Relaxed point defects in LiSbO2 (C2/c)

Each is one defect in a periodic cell, named by the atoms that it adds and removes. Nearby atoms may have rearranged, and its site needn't be the most stable one. Unless it was free, the lattice is the bulk crystal's, which may come from another functional.

One O vacancy (Li16O31Sb16, charge +2), loosely relaxed in r2SCAN+rVV10:
63
Lattice="1.6106 0 -10.3184 -10.6327 0 0.1269 -4.511 8.9187 -5.0958" pbc="T T T"
Li -5.815 8.375 -14.117
Li -11.023 8.442 -14.016
O -7.405 8.58 -12.929
O -12.697 8.59 -12.785
O -7.208 4.846 -12.678
O -1.916 4.801 -12.738
Sb -3.441 7.815 -11.724
Sb -6.215 3.543 -11.556
Sb -0.846 3.545 -11.612
Li -3.532 4.758 -11.558
Li -8.845 4.967 -11.494
Sb -8.822 7.961 -11.488
O -2.456 0.311 -10.367
O -5.126 4.724 -10.388
O -10.451 4.785 -10.323
O -7.786 0.386 -10.242
O -2.302 4.106 -10.168
O -7.638 4.158 -10.104
O -10.268 8.685 -10.042
Sb -3.911 0.952 -8.956
Li -3.917 3.944 -8.982
Sb -6.557 5.372 -8.951
Sb -9.238 0.982 -8.898
Li -9.245 4.076 -8.916
Sb -11.913 5.373 -8.897
Li -6.709 8.308 -8.811
Li -11.761 8.363 -8.766
O -5.548 4.093 -7.809
O -10.845 4.16 -7.737
O -8.145 8.637 -7.696
O -0.107 0.155 -7.553
O -2.725 4.757 -7.593
O -5.357 0.323 -7.526
O -8.02 4.797 -7.527
O -13.301 8.711 -7.481
Li -1.796 0.595 -6.597
Li -6.856 0.541 -6.376
Sb -7.008 3.526 -6.378
Sb -1.65 3.555 -6.426
Li -4.33 4.841 -6.412
Li -9.638 4.969 -6.35
Sb -9.631 7.997 -6.304
Sb -4.208 7.955 -6.311
O -3.154 0.187 -5.212
O -5.93 4.744 -5.238
O -11.254 4.824 -5.171
O -9.033 0.119 -5.036
O -3.107 4.152 -5.004
O -5.741 8.709 -5.042
O -8.437 4.174 -4.935
O -11.083 8.636 -4.885
Sb -4.651 0.968 -3.786
Li -4.713 3.983 -3.84
Li -10.039 4.169 -3.767
Sb -7.349 5.402 -3.8
Sb -12.71 5.414 -3.741
Sb -9.792 1.068 -3.462
O -0.687 0.101 -2.721
O -6.351 4.104 -2.661
O -11.644 4.18 -2.593
O -6.095 0.392 -2.362
Li -2.538 0.536 -1.201
Li -7.652 0.61 -1.091

One O vacancy (Li16O31Sb16, charge +1, atomic moments summing to 0.5 μB), loosely relaxed in r2SCAN+rVV10:
63
Lattice="1.6106 0 -10.3184 -10.6327 0 0.1269 -4.511 8.9187 -5.0958" pbc="T T T"
O -4.145 8.669 -15.225
Li -5.769 8.428 -14.057
Li -11.024 8.451 -14.033
O -12.66 8.536 -12.86
O -7.36 8.643 -12.898
O -7.221 4.795 -12.691
O -1.91 4.795 -12.744
Sb -6.198 3.521 -11.555
Sb -0.856 3.533 -11.608
Li -3.531 4.825 -11.563
Sb -3.335 7.931 -11.612
Li -8.839 4.937 -11.509
Sb -8.778 7.968 -11.474
O -2.473 0.293 -10.366
O -5.132 4.75 -10.399
O -7.784 0.382 -10.292
O -10.45 4.777 -10.329
O -2.307 4.142 -10.168
O -7.635 4.155 -10.109
O -10.208 8.638 -10.04
Sb -3.906 0.964 -8.956
Li -3.918 3.985 -8.987
Sb -6.566 5.38 -8.967
Sb -9.2 0.969 -8.877
Li -9.24 4.053 -8.922
Sb -11.9 5.403 -8.901
Li -6.705 8.322 -8.763
Li -11.841 8.465 -8.83
O -5.533 4.139 -7.813
O -10.852 4.158 -7.748
O -8.198 8.587 -7.689
O -2.717 4.787 -7.595
O -13.481 8.635 -7.627
O -0.024 0.248 -7.458
O -5.33 0.318 -7.515
O -8.023 4.805 -7.532
Li -1.722 0.593 -6.506
Sb -6.995 3.537 -6.386
Sb -1.67 3.541 -6.447
Li -4.326 4.904 -6.41
Li -6.873 0.505 -6.334
Li -9.646 4.948 -6.348
Sb -9.673 7.994 -6.297
Sb -4.271 7.974 -6.319
O -3.135 0.201 -5.177
O -11.253 4.775 -5.17
O -5.933 4.765 -5.237
O -8.554 0.254 -5.147
O -8.437 4.162 -4.953
O -3.112 4.157 -5.011
O -11.101 8.665 -4.89
Sb -4.664 0.943 -3.767
Li -10.038 4.035 -3.768
Li -4.72 4.001 -3.839
Sb -7.373 5.39 -3.802
Sb -10.055 0.895 -3.719
Sb -12.695 5.404 -3.74
O -6.342 4.124 -2.659
O -11.653 4.154 -2.591
O -0.874 0.149 -2.465
O -6.149 0.365 -2.372
Li -2.488 0.453 -1.201
Li -7.761 0.56 -1.187

One Li vacancy (Li15O32Sb16, charge -1), loosely relaxed in r2SCAN+rVV10:
63
Lattice="1.6106 0 -10.3184 -10.6327 0 0.1269 -4.511 8.9187 -5.0958" pbc="T T T"
Li -5.744 8.472 -14.093
Li -11.091 8.476 -14.032
O -7.366 8.605 -12.91
O -12.696 8.658 -12.858
O -7.201 4.735 -12.662
O -1.899 4.753 -12.735
Sb -3.507 8.012 -11.579
Sb -6.129 3.507 -11.496
Sb -0.847 3.56 -11.539
Li -3.498 4.941 -11.542
Sb -8.825 7.972 -11.488
Li -8.826 4.808 -11.398
O -2.458 0.304 -10.398
O -5.098 4.793 -10.389
O -10.481 4.896 -10.384
O -7.764 0.347 -10.338
O -7.562 4.057 -10.092
O -2.295 4.186 -10.121
O -10.276 8.611 -10.059
O -4.952 8.609 -10.119
Sb -3.905 0.93 -8.963
Li -3.91 4.096 -8.967
Sb -6.655 5.387 -8.957
Sb -9.223 1.035 -8.901
Li -11.881 8.417 -8.867
Li -6.562 8.417 -8.939
Sb -11.787 5.37 -8.85
O -5.526 4.186 -7.812
O -10.884 4.039 -7.71
O -13.492 8.599 -7.683
O -8.171 8.599 -7.745
O -0.052 0.355 -7.596
O -5.357 0.315 -7.535
O -2.719 4.8 -7.549
O -7.963 4.916 -7.419
Li -6.973 0.486 -6.356
Li -1.656 0.483 -6.411
Sb -1.694 3.517 -6.438
Sb -6.98 3.55 -6.399
Li -9.632 4.815 -6.406
Li -4.322 4.942 -6.391
Sb -4.313 8.013 -6.358
Sb -9.629 7.969 -6.323
O -8.575 0.294 -5.166
O -3.263 0.291 -5.233
O -5.918 4.74 -5.203
O -11.242 4.727 -5.145
O -3.123 4.165 -4.975
O -8.423 4.1 -4.92
O -11.08 8.614 -4.893
O -5.753 8.661 -4.946
Sb -4.709 0.917 -3.805
Li -4.713 3.998 -3.809
Sb -7.386 5.362 -3.785
Sb -10.025 0.93 -3.738
Li -10.025 3.97 -3.744
Sb -12.663 5.37 -3.7
O -11.635 4.091 -2.567
O -6.303 4.153 -2.636
O -6.161 0.3 -2.382
O -0.852 0.303 -2.448
Li -2.455 0.483 -1.256
Li -7.771 0.483 -1.201

One Sb vacancy (Li16O32Sb15, charge -3), loosely relaxed in r2SCAN+rVV10:
63
Lattice="1.6106 0 -10.3184 -10.6327 0 0.1269 -4.511 8.9187 -5.0958" pbc="T T T"
O -9.463 8.748 -15.166
Li -5.487 8.825 -14.111
Li -11.342 8.821 -14.029
O -7.374 8.731 -12.964
O -1.898 4.801 -12.745
O -12.331 8.088 -12.685
O -7.238 4.728 -12.647
Sb -3.393 8.011 -11.862
Sb -0.881 3.503 -11.622
Li -3.527 5.073 -11.555
Sb -8.841 8.076 -11.568
Sb -6.152 3.498 -11.53
Li -8.831 4.851 -11.48
O -2.495 0.549 -10.458
O -7.826 0.457 -10.405
O -5.141 4.761 -10.353
O -10.412 4.658 -10.288
O -2.305 4.204 -10.168
O -7.618 4.077 -10.077
O -5.024 8.499 -10.028
O -10.262 8.6 -10.049
Sb -3.901 1.101 -8.966
Li -3.904 4.062 -8.965
Li -9.224 3.784 -8.897
Sb -11.838 5.378 -8.86
Sb -6.605 5.366 -8.94
Li -6.521 8.448 -8.871
Li -11.926 8.453 -8.95
O -5.504 4.195 -7.761
O -13.421 8.499 -7.791
O -8.186 8.589 -7.763
O -10.83 4.081 -7.722
O -2.67 4.765 -7.578
O 0.013 0.474 -7.542
O -5.315 0.559 -7.48
O -8.036 4.675 -7.513
Li -7.007 0.335 -6.361
Li -1.505 0.361 -6.384
Sb -1.666 3.496 -6.4
Li -4.286 5.073 -6.375
Sb -6.936 3.511 -6.313
Li -9.619 4.857 -6.32
Sb -9.614 8.079 -6.248
Sb -4.426 8.01 -6.096
O -8.6 0.275 -5.267
O -3.269 0.307 -5.244
O -11.211 4.722 -5.154
O -5.913 4.797 -5.185
O -6.113 8.088 -5.138
O -3.105 4.197 -4.988
O -8.393 4.159 -4.918
Sb -10.027 0.781 -3.75
Sb -4.709 0.921 -3.809
Li -4.71 4.05 -3.806
Sb -7.37 5.46 -3.772
Li -10.029 3.896 -3.743
Sb -12.684 5.461 -3.708
O -11.665 4.154 -2.566
O -6.318 4.19 -2.622
O -6.155 0.318 -2.38
O -0.827 0.282 -2.367
Li -2.42 0.33 -1.267
Li -7.923 0.364 -1.242

One Sb vacancy (Li16O32Sb15, charge -2, atomic moments summing to 0.7 μB), loosely relaxed in r2SCAN+rVV10:
63
Lattice="1.6106 0 -10.3184 -10.6327 0 0.1269 -4.511 8.9187 -5.0958" pbc="T T T"
O -9.466 8.712 -15.173
Li -5.516 8.762 -14.131
Li -11.319 8.761 -14.004
O -7.372 8.691 -12.956
O -1.895 4.783 -12.742
O -7.223 4.741 -12.65
O -12.375 8.1 -12.639
Sb -3.42 8.088 -11.806
Sb -0.866 3.505 -11.61
Li -3.512 5.004 -11.55
Sb -8.842 8.044 -11.564
Sb -6.149 3.509 -11.522
Li -8.826 4.872 -11.479
O -7.795 0.469 -10.375
O -2.484 0.499 -10.446
O -5.131 4.771 -10.355
O -10.411 4.677 -10.289
O -2.301 4.184 -10.165
O -7.614 4.093 -10.078
O -4.982 8.543 -10.069
O -10.268 8.581 -10.051
Sb -3.902 1.052 -8.962
Li -3.903 4.043 -8.966
Li -9.222 3.818 -8.898
Sb -11.842 5.375 -8.871
Sb -6.599 5.369 -8.932
Li -11.909 8.436 -8.905
Li -6.543 8.442 -8.912
O -5.508 4.176 -7.765
O -8.186 8.579 -7.759
O -10.83 4.097 -7.722
O -13.477 8.539 -7.744
O -0.018 0.476 -7.568
O -2.68 4.778 -7.579
O -5.332 0.506 -7.491
O -8.032 4.691 -7.511
Li -1.563 0.396 -6.416
Sb -1.664 3.513 -6.413
Li -4.297 5.002 -6.381
Li -6.977 0.351 -6.336
Sb -6.947 3.51 -6.322
Li -9.619 4.876 -6.32
Sb -9.615 8.047 -6.251
Sb -4.406 8.11 -6.153
O -8.597 0.328 -5.223
O -3.264 0.281 -5.243
O -11.216 4.732 -5.152
O -5.909 4.78 -5.191
O -6.077 8.116 -5.19
O -3.105 4.185 -4.992
O -8.396 4.152 -4.914
Sb -10.029 0.842 -3.756
Sb -4.714 0.901 -3.811
Li -4.705 4.021 -3.807
Sb -7.36 5.434 -3.77
Li -10.026 3.957 -3.742
Sb -12.683 5.436 -3.708
O -11.653 4.147 -2.566
O -6.311 4.172 -2.62
O -6.167 0.289 -2.382
O -0.835 0.355 -2.409
Li -2.457 0.366 -1.293
Li -7.865 0.401 -1.207

One interstitial O atom (Li16O33Sb16, charge -2), loosely relaxed in r2SCAN+rVV10:
65
Lattice="1.6106 0 -10.3184 -10.6327 0 0.1269 -4.511 8.9187 -5.0958" pbc="T T T"
O -4.097 8.635 -15.171
O -9.377 8.652 -15.103
Li -5.674 8.463 -13.954
Li -10.985 8.464 -13.943
O -2.04 4.853 -12.805
O -7.292 8.629 -12.838
O -7.313 4.772 -12.715
O -12.558 8.533 -12.744
Sb -0.951 3.608 -11.702
Sb -6.274 3.491 -11.606
Li -8.933 4.921 -11.602
Li -3.611 4.926 -11.61
Sb -8.681 7.999 -11.396
Sb -3.359 7.912 -11.345
O -5.22 4.745 -10.45
O -10.504 4.755 -10.387
O -2.37 0.358 -10.295
O -7.699 0.304 -10.223
O -7.721 4.11 -10.164
O -2.388 4.17 -10.23
O -4.731 8.484 -9.885
O -10.142 8.619 -9.946
Li -9.359 3.962 -8.99
Li -3.983 4.049 -9.021
Sb -6.676 5.374 -9.036
Sb -3.816 0.995 -8.854
Sb -12.01 5.388 -8.865
Sb -9.141 0.86 -8.754
Li -6.396 8.49 -8.816
Li -11.819 8.473 -8.744
O -5.647 4.139 -7.864
O -10.943 4.074 -7.803
O -2.838 4.901 -7.681
O -8.146 4.785 -7.602
O -13.37 8.517 -7.554
O -8.066 8.61 -7.634
O 0.071 0.148 -7.456
O -5.252 0.344 -7.415
Sb -1.78 3.391 -6.458
Li -4.385 4.939 -6.49
Sb -7.116 3.545 -6.432
Li -9.816 4.905 -6.421
Sb -4.204 8.017 -6.374
Li -6.864 0.439 -6.259
Sb -9.535 8.009 -6.202
Li -1.317 0.661 -6.07
O -6.07 4.791 -5.29
O -11.479 4.914 -5.346
O -0.529 2.238 -5.155
O -8.436 0.336 -5.097
O -3.117 0.28 -5.116
O -8.583 4.199 -5.025
O -3.264 4.152 -5.044
Li -10.373 3.812 -4.084
Li -4.832 4.052 -3.884
Sb -12.845 5.479 -3.88
Sb -7.534 5.396 -3.839
Sb -4.578 0.939 -3.71
Sb -9.917 1.092 -3.687
O -6.447 4.138 -2.726
O -11.773 4.298 -2.69
O -6.046 0.34 -2.273
O -0.76 0.411 -2.339
Li -7.71 0.435 -1.114
Li -2.343 0.514 -1.149

One interstitial O atom (Li16O33Sb16, charge -1, atomic moments summing to 0.7 μB), loosely relaxed in r2SCAN+rVV10:
65
Lattice="1.6106 0 -10.3184 -10.6327 0 0.1269 -4.511 8.9187 -5.0958" pbc="T T T"
O -4.088 8.655 -15.198
O -9.382 8.653 -15.1
Li -5.686 8.46 -13.969
Li -10.986 8.49 -13.942
O -2.025 4.843 -12.798
O -12.573 8.552 -12.756
O -7.283 8.663 -12.809
O -7.316 4.733 -12.744
Sb -0.94 3.588 -11.7
Sb -6.27 3.491 -11.603
Li -8.914 4.934 -11.586
Li -3.612 4.908 -11.612
Sb -3.379 7.893 -11.409
Sb -8.699 8.013 -11.392
O -5.215 4.742 -10.454
O -10.511 4.739 -10.357
O -2.374 0.356 -10.291
O -7.703 0.324 -10.232
O -7.714 4.119 -10.169
O -2.382 4.154 -10.226
O -10.167 8.639 -9.951
O -4.788 8.422 -9.935
Li -9.322 3.954 -8.978
Li -3.991 4.006 -9.029
Sb -6.668 5.384 -9.038
Sb -3.819 0.987 -8.857
Sb -11.976 5.367 -8.89
Sb -9.148 0.886 -8.76
Li -6.46 8.448 -8.825
Li -11.814 8.485 -8.762
O -5.63 4.148 -7.87
O -10.926 4.075 -7.772
O -2.8 4.796 -7.651
O -8.126 4.782 -7.601
O -13.409 8.603 -7.585
O -8.085 8.616 -7.636
O 0.062 0.173 -7.481
O -5.261 0.355 -7.422
Li -4.396 4.914 -6.475
Sb -7.096 3.529 -6.444
Sb -1.72 3.505 -6.404
Li -9.75 4.951 -6.412
Li -6.879 0.457 -6.264
Sb -4.232 8.033 -6.347
Sb -9.543 8.011 -6.203
Li -1.389 0.624 -6.122
O -6.043 4.757 -5.285
O -11.422 4.979 -5.3
O -8.486 0.311 -5.108
O -3.147 0.304 -5.11
O -0.539 2.24 -5.141
O -8.553 4.173 -5.031
O -3.212 4.169 -5.032
Li -10.31 3.852 -4.021
Li -4.819 4.021 -3.876
Sb -7.511 5.381 -3.843
Sb -12.829 5.506 -3.826
Sb -4.604 0.95 -3.698
Sb -9.979 0.976 -3.735
O -6.437 4.123 -2.718
O -11.761 4.302 -2.661
O -0.774 0.403 -2.367
O -6.069 0.332 -2.272
Li -2.376 0.523 -1.162
Li -7.706 0.472 -1.111

One interstitial Li atom (Li17O32Sb16, charge +1), loosely relaxed in r2SCAN+rVV10:
65
Lattice="1.6106 0 -10.3184 -10.6327 0 0.1269 -4.511 8.9187 -5.0958" pbc="T T T"
Li -5.74 8.5 -14.078
Li -11.054 8.398 -14.006
O -12.649 8.572 -12.878
O -7.315 8.728 -12.83
O -7.249 4.737 -12.711
O -1.922 4.703 -12.744
Li -3.553 4.933 -11.564
Sb -3.47 7.934 -11.604
Sb -6.197 3.514 -11.525
Sb -0.931 3.496 -11.516
Li -8.833 4.869 -11.527
Sb -8.702 8.111 -11.366
O -7.767 0.275 -10.35
O -2.482 0.289 -10.355
O -10.463 4.805 -10.396
O -5.138 4.768 -10.392
O -7.628 4.186 -10.108
O -2.326 4.203 -10.124
O -4.928 8.562 -10.15
O -10.217 8.714 -9.996
Li -3.925 4.025 -8.976
Sb -6.557 5.422 -8.956
Sb -9.167 0.939 -8.913
Sb -3.923 0.956 -8.935
Li -9.195 4.025 -8.945
Sb -11.873 5.472 -8.912
Li -6.554 8.395 -8.92
Li -11.868 8.461 -8.856
O -10.792 4.218 -7.807
O -5.498 4.175 -7.804
O -8.195 8.549 -7.697
O -13.507 8.64 -7.707
O 0.019 0.314 -7.617
O -5.316 0.308 -7.48
O -7.986 4.778 -7.524
O -2.665 4.839 -7.549
Sb -1.563 3.526 -6.57
Li -6.931 0.458 -6.355
Li -1.546 0.503 -6.442
Sb -6.939 3.511 -6.388
Li -9.568 4.941 -6.351
Li -4.301 4.883 -6.398
Sb -4.378 8.055 -6.444
Sb -9.639 7.916 -6.236
O -8.538 0.24 -5.203
O -11.207 4.704 -5.184
O -5.889 4.741 -5.206
O -3.181 0.54 -5.105
O -3.029 3.899 -4.957
O -8.391 4.135 -4.963
O -5.776 8.693 -4.994
O -11.071 8.566 -4.819
Li -2.162 2.317 -3.984
Sb -9.981 0.916 -3.832
Li -9.975 3.931 -3.814
Li -4.772 3.958 -3.789
Sb -7.373 5.381 -3.794
Sb -12.688 5.267 -3.741
Sb -4.751 0.953 -3.632
O -11.729 3.868 -2.674
O -6.354 4.127 -2.632
O -0.887 0.441 -2.52
O -6.184 0.245 -2.298
Li -7.786 0.437 -1.159
Li -2.512 0.467 -1.218

One interstitial Sb atom (Li16O32Sb17, charge +3), loosely relaxed in r2SCAN+rVV10:
65
Lattice="1.6106 0 -10.3184 -10.6327 0 0.1269 -4.511 8.9187 -5.0958" pbc="T T T"
O -4.052 8.509 -15.102
O -9.388 8.447 -15.033
Li -5.677 8.411 -13.966
Li -10.992 8.578 -13.859
O -7.316 4.765 -12.856
O -7.286 8.724 -12.783
O -2.01 5.021 -12.688
O -12.575 8.625 -12.696
Li -8.817 5.122 -11.672
Li -3.708 5.08 -11.658
Sb -6.276 3.552 -11.646
Sb -0.959 3.738 -11.506
Sb -3.383 8.007 -11.404
Sb -8.681 8.298 -11.277
O -5.164 4.76 -10.494
O -10.498 5.089 -10.492
O -2.384 0.212 -10.303
O -7.671 4.298 -10.269
O -7.693 0.261 -10.196
O -2.313 4.32 -10.124
O -4.88 8.597 -9.976
O -10.158 8.907 -9.885
Li -4.011 4.018 -9.121
Li -9.168 4.137 -9.133
Sb -6.546 5.451 -9.073
Sb -3.861 0.92 -8.929
Sb -11.919 5.666 -8.912
Sb -9.134 0.9 -8.802
Li -6.479 8.342 -8.751
Li -11.795 8.547 -8.733
O -10.729 4.309 -7.96
O -5.509 4.184 -7.903
O -7.994 4.827 -7.689
O -8.163 8.582 -7.68
O -2.569 4.767 -7.575
O 0.066 0.308 -7.468
Sb -1.512 3.077 -7.476
O -13.391 8.431 -7.527
O -5.277 0.435 -7.416
Li -9.499 4.947 -6.6
Sb -6.984 3.578 -6.51
Li -4.274 4.794 -6.504
Li -1.458 0.304 -6.354
Li -6.914 0.616 -6.212
Sb -9.588 7.891 -6.171
Sb -4.216 7.857 -6.183
O -11.42 3.08 -5.506
O -5.96 4.788 -5.307
O -3.069 0.836 -5.172
O -8.516 4.258 -5.129
O -8.491 0.321 -4.995
O -3.237 3.951 -4.833
Sb -2.012 2.452 -4.214
Li -9.98 3.9 -3.954
Li -4.981 3.956 -3.886
Sb -7.467 5.433 -3.911
Sb -13.109 5.564 -3.748
Sb -9.916 0.809 -3.518
Sb -4.776 1.057 -3.402
O -11.776 4.337 -2.968
O -6.429 4.186 -2.736
O -0.766 0.122 -2.268
O -6.148 0.307 -2.138
Li -2.362 0.276 -1.117
Li -7.747 0.403 -1.018

One interstitial Sb atom (Li16O32Sb17, charge +2, atomic moments summing to 0.5 μB), loosely relaxed in r2SCAN+rVV10:
65
Lattice="1.6106 0 -10.3184 -10.6327 0 0.1269 -4.511 8.9187 -5.0958" pbc="T T T"
O -4.096 8.533 -15.128
O -9.459 8.656 -15.118
Li -5.738 8.407 -14.001
Li -11.04 8.743 -13.936
O -7.389 8.541 -12.857
O -7.247 4.781 -12.772
O -12.647 8.674 -12.737
O -1.974 5.044 -12.604
Sb -6.203 3.554 -11.59
Li -8.805 5.009 -11.616
Li -3.647 5.058 -11.551
Sb -0.98 3.613 -11.537
Sb -8.896 7.948 -11.479
Sb -3.448 8.039 -11.413
O -10.478 4.909 -10.509
O -5.129 4.756 -10.404
O -2.412 0.279 -10.321
O -7.763 0.4 -10.24
O -7.63 4.235 -10.196
O -2.312 4.185 -10.154
O -10.288 8.568 -9.985
O -4.911 8.603 -9.984
Li -9.161 4.1 -9.081
Li -3.956 3.987 -9.023
Sb -6.54 5.405 -8.981
Sb -11.933 5.601 -8.99
Sb -3.845 0.946 -8.888
Sb -9.235 0.942 -8.812
Li -6.518 8.293 -8.811
Li -11.855 8.541 -8.777
O -10.707 4.396 -7.978
O -5.468 4.175 -7.816
O -2.573 4.722 -7.655
O -8.159 8.494 -7.652
O -7.977 4.74 -7.603
O -13.425 8.535 -7.555
O -0.034 0.307 -7.471
O -5.318 0.436 -7.434
Sb -1.423 3.102 -7.358
Li -9.542 4.848 -6.481
Li -4.185 4.883 -6.451
Sb -6.909 3.577 -6.393
Li -1.669 0.163 -6.325
Li -6.944 0.577 -6.236
Sb -4.222 7.938 -6.208
Sb -9.63 7.969 -6.214
O -11.126 3.595 -5.492
O -5.888 4.842 -5.242
O -3.242 0.08 -5.149
O -8.558 0.389 -5.039
O -8.403 4.272 -5.025
O -3.137 4.348 -4.819
Sb -1.919 2.752 -4.473
Li -9.899 3.972 -3.907
Li -4.862 4.04 -3.822
Sb -7.373 5.465 -3.831
Sb -4.667 0.815 -3.724
Sb -9.988 0.874 -3.556
Sb -13.003 5.77 -3.52
O -11.77 4.312 -2.937
O -6.345 4.21 -2.66
O -0.805 0.169 -2.3
O -6.116 0.315 -2.295
Li -2.413 0.285 -1.162
Li -7.737 0.523 -1.109

O in place of one Li atom (Li15O33Sb16, charge +1), loosely relaxed in r2SCAN+rVV10:
64
Lattice="1.6106 0 -10.3184 -10.6327 0 0.1269 -4.511 8.9187 -5.0958" pbc="T T T"
O -4.339 8.651 -15.228
O -9.623 8.761 -15.165
Li -5.973 8.359 -14.075
Li -11.142 8.679 -13.951
O -1.805 4.906 -12.863
O -7.467 8.596 -12.865
O -7.126 4.777 -12.716
O -12.741 8.796 -12.734
Sb -0.802 3.592 -11.74
Li -3.428 5.016 -11.608
Sb -6.036 3.61 -11.509
Li -8.717 4.861 -11.457
Sb -8.943 7.981 -11.437
Sb -3.551 8.037 -11.381
O -10.408 4.868 -10.519
O -5.003 4.91 -10.415
O -2.573 0.324 -10.341
O -2.211 4.223 -10.252
O -8.053 0.658 -10.204
O -7.468 4.169 -10.135
O -10.367 8.63 -9.987
O -5.001 8.624 -10.037
Li -3.825 4.065 -9.048
Sb -6.566 5.453 -8.966
Sb -3.973 0.988 -8.892
O -9.698 2.779 -8.927
Sb -11.601 5.168 -8.923
Li -6.674 8.38 -8.859
Sb -9.448 0.827 -8.79
Li -11.938 8.546 -8.771
O -10.599 3.484 -7.985
O -5.411 4.251 -7.847
O -8.282 8.576 -7.682
O -2.452 4.472 -7.623
O -5.426 0.382 -7.457
O -0.122 0.377 -7.503
O -7.896 4.925 -7.458
O -13.561 8.788 -7.541
Li -4.23 4.897 -6.452
Sb -6.864 3.601 -6.431
Li -9.509 4.726 -6.419
Li -1.789 0.345 -6.337
Sb -1.753 3.234 -6.284
Sb -9.766 8.013 -6.262
Sb -4.356 8.124 -6.317
Li -6.992 0.625 -6.238
O -11.161 4.53 -5.343
O -3.333 0.252 -5.172
O -5.816 4.806 -5.244
O -8.646 0.375 -5.044
O -3.073 4.047 -5.014
O -8.32 4.102 -4.952
Li -9.918 3.99 -3.804
Li -4.685 4.028 -3.835
Sb -12.597 5.38 -3.848
Sb -7.312 5.391 -3.827
Sb -4.768 0.932 -3.749
Sb -10.136 1.028 -3.67
O -11.558 4.163 -2.703
O -6.214 4.229 -2.656
O -0.955 0.323 -2.396
O -6.238 0.374 -2.33
Li -2.624 0.501 -1.236
Li -7.766 0.718 -1.17

O in place of one Li atom (Li15O33Sb16, charge -1), loosely relaxed in r2SCAN+rVV10:
64
Lattice="1.6106 0 -10.3184 -10.6327 0 0.1269 -4.511 8.9187 -5.0958" pbc="T T T"
O -4.094 8.68 -15.134
O -9.373 8.631 -15.046
Li -5.716 8.405 -13.948
Li -10.891 8.322 -13.846
O -2.048 4.686 -12.919
O -7.358 4.841 -12.916
O -7.257 8.657 -12.738
O -12.521 8.352 -12.571
Li -3.635 4.876 -11.753
Sb -0.944 3.595 -11.673
Sb -6.319 3.666 -11.677
Li -8.988 4.978 -11.591
Sb -8.704 8.007 -11.301
Sb -3.404 7.883 -11.218
O -5.207 4.9 -10.592
O -10.695 5.094 -10.627
O -2.434 4.196 -10.287
O -7.724 4.338 -10.328
O -2.371 0.332 -10.23
O -7.693 0.214 -10.073
O -10.166 8.633 -9.87
O -4.861 8.665 -9.916
Li -4.055 4.115 -9.172
Sb -6.73 5.45 -9.058
Sb -12.016 5.515 -9.083
Sb -3.817 0.968 -8.799
Li -6.487 8.486 -8.768
Li -11.782 8.493 -8.68
Sb -9.046 0.63 -8.614
O -8.752 2.405 -8.226
O -5.66 4.087 -8.062
O -11.044 4.292 -7.915
O -2.908 4.907 -7.741
O -8.077 8.684 -7.582
O -8.008 4.983 -7.542
O -13.413 8.717 -7.481
O 0.119 0.15 -7.422
O -5.258 0.305 -7.372
Sb -1.811 3.625 -6.677
Li -9.7 4.814 -6.666
Sb -7.132 3.449 -6.641
Li -4.512 4.86 -6.588
Li -1.553 0.516 -6.26
Sb -4.247 8.017 -6.285
Li -6.855 0.474 -6.169
Sb -9.536 8.013 -6.174
O -6.048 4.698 -5.418
O -11.386 4.782 -5.311
O -3.254 4.159 -5.183
O -3.158 0.364 -5.07
O -8.583 4.048 -5.142
O -8.486 0.316 -4.975
Sb -7.507 5.344 -4.081
Li -4.867 3.984 -4.014
Li -10.157 4.045 -3.945
Sb -12.823 5.343 -3.873
Sb -9.934 1.037 -3.581
Sb -4.624 0.988 -3.646
O -6.469 4.179 -2.839
O -11.764 4.098 -2.736
O -0.756 0.414 -2.272
O -6.074 0.369 -2.206
Li -2.393 0.595 -1.095
Li -7.666 0.557 -1.003

O in place of one Li atom (Li15O33Sb16, charge -3), loosely relaxed in r2SCAN+rVV10:
64
Lattice="1.6106 0 -10.3184 -10.6327 0 0.1269 -4.511 8.9187 -5.0958" pbc="T T T"
Li -5.761 8.62 -14.176
Li -11.245 8.531 -14.112
O -12.907 8.512 -13.068
O -7.456 8.653 -12.973
O -1.862 4.782 -12.717
O -7.229 4.734 -12.636
Sb -3.667 7.944 -11.788
Sb -6.101 3.582 -11.485
Sb -0.837 3.56 -11.516
Li -3.493 4.996 -11.55
Sb -8.903 7.99 -11.522
Li -8.771 4.805 -11.363
O -2.576 0.373 -10.468
O -7.814 0.543 -10.381
O -10.456 4.928 -10.391
O -5.054 4.854 -10.379
O -5.084 8.515 -10.191
O -2.263 4.278 -10.094
O -10.325 8.645 -10.099
O -7.518 4.128 -10.046
Sb -4.035 0.947 -9.023
Li -3.864 4.199 -8.959
Li -6.636 8.426 -8.977
Li -11.943 8.432 -8.945
Sb -9.214 1.317 -8.811
Sb -11.734 5.442 -8.824
Sb -6.607 5.41 -8.847
O -5.399 4.217 -7.802
O -8.242 8.654 -7.816
O -10.853 4.075 -7.711
O -13.517 8.638 -7.729
O -5.466 0.239 -7.618
O -0.143 0.495 -7.588
O -2.649 4.907 -7.517
O -7.968 2.115 -7.395
O -7.799 4.905 -7.293
Li -7.224 0.546 -6.58
Li -1.736 0.499 -6.456
Li -9.462 4.578 -6.463
Sb -1.685 3.544 -6.445
Sb -9.697 8.014 -6.405
Sb -6.797 3.433 -6.329
Li -4.314 5.084 -6.348
Sb -4.416 8.119 -6.255
O -8.67 0.032 -5.264
O -3.345 0.357 -5.307
O -11.185 4.665 -5.114
O -5.846 5.06 -5.134
O -3.091 4.196 -4.972
O -11.175 8.612 -4.973
O -5.89 8.673 -5.039
O -8.329 4.037 -4.885
Sb -10.087 0.815 -3.86
Sb -4.782 0.999 -3.87
Li -4.721 4.157 -3.819
Sb -7.361 5.44 -3.845
Li -9.944 3.905 -3.734
Sb -12.6 5.349 -3.678
O -6.298 4.241 -2.636
O -0.9 0.317 -2.521
O -11.617 4.042 -2.544
O -6.23 0.358 -2.444
Li -7.863 0.547 -1.273
Li -2.51 0.489 -1.306
